Relaxed surfaces of SnSr3Te4 (R-3m)

Miller indices refer to the conventional cell with roughly a = 4.7 Å, c = 46.3 Å. A slab's termination, or an adsorbate's site, needn't be the most stable one. Unless it was free, the lattice is the bulk crystal's, which may come from another functional.

A (0001) slab (1 Sn, 3 Sr and 4 Te atoms), relaxed in r2SCAN with the first 4 atoms held:
8
Lattice="4.6915 0 0 -2.3458 4.063 0 0 0 28.9504" pbc="T T F"
Sr 0 2.709 11.471
Te 0 0 13.423
Sr 2.346 1.354 15.376
Te 0 2.709 17.33
Sn 0 0 8.01
Te 2.346 1.354 9.37
Sr 0 0 19.396
Te 2.346 1.354 21.326

A (01-18) slab (4 Sn, 12 Sr and 16 Te atoms), relaxed in r2SCAN:
32
Lattice="4.6915 0 0 0 18.7909 0 0 0 25.4934" pbc="T T F"
Te 0 4.717 7.658
Te 0 18.785 7.66
Sr 2.346 2.365 7.815
Sr 2.346 7.07 7.835
Te 0 14.034 7.752
Te 0 9.439 7.85
Sr 2.346 16.426 7.85
Sn 2.346 11.82 8.025
Sn 0 9.29 10.848
Sr 0 0.034 11.033
Sr 0 4.788 11.037
Te 2.346 11.698 10.992
Sr 0 14.084 11.04
Te 2.346 2.42 11.101
Te 2.346 7.156 11.073
Te 2.346 16.46 11.117
Te 0 0.038 14.376
Te 0 9.342 14.42
Te 0 14.078 14.393
Sr 2.346 2.414 14.454
Te 0 4.8 14.502
Sr 2.346 11.71 14.456
Sr 2.346 16.464 14.46
Sn 2.346 7.208 14.645
Sn 0 4.678 17.468
Sr 0 0.072 17.643
Te 2.346 7.059 17.643
Te 2.346 2.464 17.741
Sr 0 9.428 17.658
Sr 0 14.132 17.678
Te 2.346 11.781 17.836
Te 2.346 16.504 17.833

A (0 1 -1 11) slab (8 Sn, 24 Sr and 32 Te atoms), relaxed in r2SCAN:
64
Lattice="9.383 0 0 2.3458 21.3927 0 0 0 27.0635" pbc="T T F"
Sn 9.381 0.551 7.92
Te 2.245 2.396 7.997
Te 7.137 2.399 8.004
Sr 4.69 4.633 8.485
Sr 9.384 4.706 8.514
Te 2.373 7.028 8.719
Te 7.011 7.03 8.707
Sr 4.693 9.302 9.272
Sr 9.382 9.284 9.262
Te 2.342 11.654 9.489
Te 7.042 11.648 9.58
Sr 4.69 13.902 10.053
Sr 9.386 13.905 10.055
Te 7.036 16.26 10.254
Te 2.348 16.179 10.394
Sn 4.896 18.435 10.744
Sn 9.179 18.437 10.743
Te 2.344 20.849 10.79
Te 7.039 20.659 10.975
Sr 2.36 1.744 11.216
Sr 7.024 1.747 11.222
Te 4.689 4.091 11.7
Te 9.387 4.1 11.74
Sr 2.344 6.441 12.043
Sr 7.04 6.439 12.035
Te 4.689 8.78 12.505
Te 9.385 8.781 12.495
Sr 2.345 11.096 12.819
Sr 7.038 11.063 12.914
Te 4.7 13.471 13.353
Te 9.374 13.472 13.355
Sn 2.346 15.767 13.365
Sn 7.037 15.701 13.699
Te 4.683 17.996 13.71
Te 9.392 17.996 13.708
Sr 2.345 20.405 14.15
Sr 7.038 20.372 14.244
Te 2.348 1.295 14.559
Te 7.035 1.294 14.568
Sr 4.693 3.634 15.021
Sr 9.381 3.636 15.028
Te 7.034 5.975 15.324
Te 2.349 5.984 15.363
Sr 4.677 8.331 15.847
Sr 9.397 8.328 15.841
Te 2.344 10.809 16.088
Te 7.039 10.619 16.274
Sn 4.487 13.033 16.319
Sn 9.587 13.031 16.321
Te 7.035 15.289 16.669
Te 2.347 15.208 16.809
Sr 4.693 17.566 17.01
Sr 9.38 17.563 17.008
Te 2.341 19.82 17.483
Te 7.041 19.814 17.575
Sr 2.344 0.773 17.791
Sr 7.038 0.791 17.802
Te 4.665 3.047 18.344
Te 9.409 3.045 18.357
Sr 7.036 5.369 18.549
Sr 2.347 5.442 18.578
Te 4.792 7.679 19.066
Te 9.283 7.677 19.059
Sn 7.039 9.525 19.144

A (01-15) slab (6 Sn, 18 Sr and 24 Te atoms), relaxed in r2SCAN:
48
Lattice="9.383 0 0 2.3458 16.7799 0 0 0 26.5523" pbc="T T F"
Sn 2.329 16.276 8.015
Te 4.637 14.49 8.26
Te 9.467 14.462 8.251
Sr 7.044 12.18 8.686
Sr 2.36 12.163 8.808
Te 4.716 9.852 9.018
Te 9.37 9.861 9.033
Sr 2.341 7.601 9.625
Sr 7.047 7.591 9.635
Te 9.384 5.242 9.945
Te 4.689 5.273 9.945
Sr 2.38 2.986 10.51
Sr 6.996 2.987 10.511
Te 9.379 0.626 10.795
Te 4.685 0.625 10.92
Sn 4.837 15.127 11.225
Sn 9.312 15.091 11.313
Te 7.037 12.984 11.814
Te 2.332 12.961 11.941
Sr 9.389 10.643 12.331
Sr 4.68 10.638 12.355
Te 2.335 8.277 12.828
Te 7.048 8.286 12.832
Sr 4.692 5.93 13.276
Sr 9.383 5.93 13.276
Te 2.335 3.575 13.72
Te 7.048 3.584 13.724
Sr 4.703 1.223 14.197
Sr 9.377 1.218 14.221
Te 9.397 15.68 14.611
Te 4.692 15.657 14.738
Sn 2.417 13.55 15.239
Sn 6.891 13.514 15.327
Te 4.698 11.236 15.633
Te 9.387 11.235 15.757
Sr 2.387 8.874 16.042
Sr 7.003 8.875 16.042
Te 4.694 6.588 16.607
Te 9.382 6.619 16.607
Sr 2.336 4.27 16.918
Sr 7.042 4.26 16.928
Te 4.667 2.009 17.535
Te 9.396 2 17.519
Sr 9.369 16.478 17.744
Sr 4.685 16.46 17.867
Te 2.262 14.179 18.301
Te 7.092 14.15 18.292
Sn 9.4 12.364 18.537
